Relaxed structures from a DFT study of atomic Al adsorbed on Al/Ni-terminated NiAl(110) precovered with 6.4 O per nm²

They can include metastable forms and reference structures, such as a clean host or a free molecule. Learned potentials proposed many of the starting structures, and made any amorphous part.

A slab (Al33Ni32O6), relaxed in rev-vdW-DF2 with the first 32 atoms held:
71
Lattice="9.9787 0 0 -3.3262 9.408 0 0 0 22.5" pbc="T T F"
Ni 0 0 6
Al 2.495 0 6
Ni 4.989 0 6
Al 7.484 0 6
Al -0.832 2.352 6
Ni 1.663 2.352 6
Al 4.158 2.352 6
Ni 6.652 2.352 6
Ni -1.663 4.704 6
Al 0.832 4.704 6
Ni 3.326 4.704 6
Al 5.821 4.704 6
Al -2.495 7.056 6
Ni 0 7.056 6
Al 2.495 7.056 6
Ni 4.989 7.056 6
Al 0.832 1.176 8.037
Ni 3.326 1.176 8.037
Al 5.821 1.176 8.037
Ni 8.316 1.176 8.037
Ni 0 3.528 8.037
Al 2.495 3.528 8.037
Ni 4.989 3.528 8.037
Al 7.484 3.528 8.037
Al -0.832 5.88 8.037
Ni 1.663 5.88 8.037
Al 4.158 5.88 8.037
Ni 6.653 5.88 8.037
Ni -1.663 8.232 8.037
Al 0.832 8.232 8.037
Ni 3.326 8.232 8.037
Al 5.821 8.232 8.037
Al 2.462 0.009 10.015
Al 7.462 0.016 10.033
Al 9.118 2.359 10.021
Al 0.825 4.709 10.012
Al 5.801 4.731 10.015
Al 2.478 7.082 10.021
Al 7.457 7.075 9.996
Ni 4.986 0.031 10.072
Ni 6.622 2.345 10.071
Al 4.127 2.374 10.052
Ni 8.294 4.728 10.073
Ni -0.03 7.068 10.073
Ni 4.985 7.097 10.063
Ni 6.612 9.399 10.063
Ni 1.605 2.33 10.16
Ni 3.328 4.766 10.16
Ni 3.12 1.216 11.93
Ni 8.181 1.27 11.897
Ni -0.238 3.698 11.897
Ni 4.883 3.708 11.93
Ni 1.423 6.047 11.897
Ni 6.637 5.956 11.892
Ni -1.74 8.221 11.891
Ni 3.192 8.329 11.897
Al 2.47 3.545 12.204
Al 7.375 3.63 12.253
Al 0.698 8.301 12.254
Al 5.727 1.242 12.419
Al -0.984 5.987 12.368
Al 0.764 1.34 12.473
Al 3.98 5.888 12.474
Al 5.814 8.236 12.5
O 4.364 0.381 13.217
O 9.391 0.454 13.22
O 6.085 2.813 13.216
O 4.364 7.459 13.218
O 1.066 2.963 13.375
O 2.55 5.063 13.375
Al 0.858 4.684 14.102

A slab (Al33Ni32O6), relaxed in rev-vdW-DF2 with the first 32 atoms held:
71
Lattice="9.9787 0 0 -3.3262 9.408 0 0 0 22.5" pbc="T T F"
Ni 0 0 6
Al 2.495 0 6
Ni 4.989 0 6
Al 7.484 0 6
Al -0.832 2.352 6
Ni 1.663 2.352 6
Al 4.158 2.352 6
Ni 6.652 2.352 6
Ni -1.663 4.704 6
Al 0.832 4.704 6
Ni 3.326 4.704 6
Al 5.821 4.704 6
Al -2.495 7.056 6
Ni 0 7.056 6
Al 2.495 7.056 6
Ni 4.989 7.056 6
Al 0.832 1.176 8.037
Ni 3.326 1.176 8.037
Al 5.821 1.176 8.037
Ni 8.316 1.176 8.037
Ni 0 3.528 8.037
Al 2.495 3.528 8.037
Ni 4.989 3.528 8.037
Al 7.484 3.528 8.037
Al -0.832 5.88 8.037
Ni 1.663 5.88 8.037
Al 4.158 5.88 8.037
Ni 6.653 5.88 8.037
Ni -1.663 8.232 8.037
Al 0.832 8.232 8.037
Ni 3.326 8.232 8.037
Al 5.821 8.232 8.037
Al 2.486 0.048 10.008
Al 7.477 0.005 9.979
Al 4.141 2.364 10.047
Al 9.134 2.371 10.043
Al 5.773 4.697 10.008
Al 2.473 7.062 10.042
Al 7.466 7.069 9.987
Ni -0.013 0.042 10.111
Ni 4.998 0.032 10.075
Ni 6.625 2.333 10.076
Ni 1.654 2.396 10.098
Al 0.791 4.733 10.073
Ni 3.282 4.698 10.098
Ni 8.271 4.692 10.072
Ni -0.003 7.103 10.072
Ni 4.945 7.054 10.111
Ni 8.118 1.225 11.869
Ni 3.145 1.292 11.923
Ni 4.82 3.66 11.923
Ni 6.603 5.885 11.854
Ni -1.684 8.277 11.854
Ni 3.214 8.402 11.869
Ni -0.273 3.669 11.982
Ni 1.44 6.091 11.982
Al -0.983 5.987 12.191
Al 5.905 8.173 12.207
Al 7.326 3.58 12.263
Al 0.73 8.364 12.263
Al 0.686 1.185 12.432
Al 2.349 3.631 12.431
Al 4.101 6.014 12.432
Al 5.793 1.196 12.883
O 0.973 2.774 13.219
O 2.699 5.214 13.219
O 9.301 0.292 13.349
O 4.247 0.428 13.303
O 6.002 2.909 13.303
O 4.488 7.598 13.349
Al 4.394 9.241 14.236

A slab (Al33Ni32O6), relaxed in rev-vdW-DF2 with the first 32 atoms held:
71
Lattice="9.9787 0 0 -3.3262 9.408 0 0 0 22.5" pbc="T T F"
Ni 0 0 6
Al 2.495 0 6
Ni 4.989 0 6
Al 7.484 0 6
Al -0.832 2.352 6
Ni 1.663 2.352 6
Al 4.158 2.352 6
Ni 6.652 2.352 6
Ni -1.663 4.704 6
Al 0.832 4.704 6
Ni 3.326 4.704 6
Al 5.821 4.704 6
Al -2.495 7.056 6
Ni 0 7.056 6
Al 2.495 7.056 6
Ni 4.989 7.056 6
Al 0.832 1.176 8.037
Ni 3.326 1.176 8.037
Al 5.821 1.176 8.037
Ni 8.316 1.176 8.037
Ni 0 3.528 8.037
Al 2.495 3.528 8.037
Ni 4.989 3.528 8.037
Al 7.484 3.528 8.037
Al -0.832 5.88 8.037
Ni 1.663 5.88 8.037
Al 4.158 5.88 8.037
Ni 6.653 5.88 8.037
Ni -1.663 8.232 8.037
Al 0.832 8.232 8.037
Ni 3.326 8.232 8.037
Al 5.821 8.232 8.037
Al 2.471 0.029 10.019
Al 7.48 0.003 10.025
Al -0.824 2.385 10.024
Al 4.149 2.358 9.99
Al 5.786 4.716 10.019
Al 2.467 7.038 10.024
Al 7.45 7.08 10.02
Ni 9.961 0.015 10.061
Ni 1.651 2.383 10.121
Ni 6.659 2.367 10.088
Al 0.808 4.721 10.082
Ni 3.293 4.705 10.121
Ni 8.289 4.715 10.061
Ni -0.019 7.077 10.061
Ni 4.969 7.067 10.061
Ni 1.651 9.397 10.088
Ni 3.194 1.315 11.889
Ni 8.226 1.292 11.876
Ni 4.814 3.606 11.889
Ni 6.621 5.877 11.9
Ni -1.671 8.262 11.9
Ni 3.187 8.278 11.876
Ni -0.288 3.687 11.983
Ni 1.417 6.099 11.983
Al 5.848 1.157 12.145
Al -0.98 5.985 12.2
Al 7.291 3.574 12.303
Al 0.724 8.399 12.303
Al 5.858 8.206 12.445
Al 0.81 1.241 12.456
Al 4.09 5.878 12.456
Al 2.436 3.57 12.745
O 9.378 0.417 13.168
O 4.397 7.484 13.168
O 0.903 2.843 13.265
O 2.61 5.257 13.265
O 4.523 0.511 13.356
O 6.015 2.621 13.356
Al 4.404 2.178 14.198
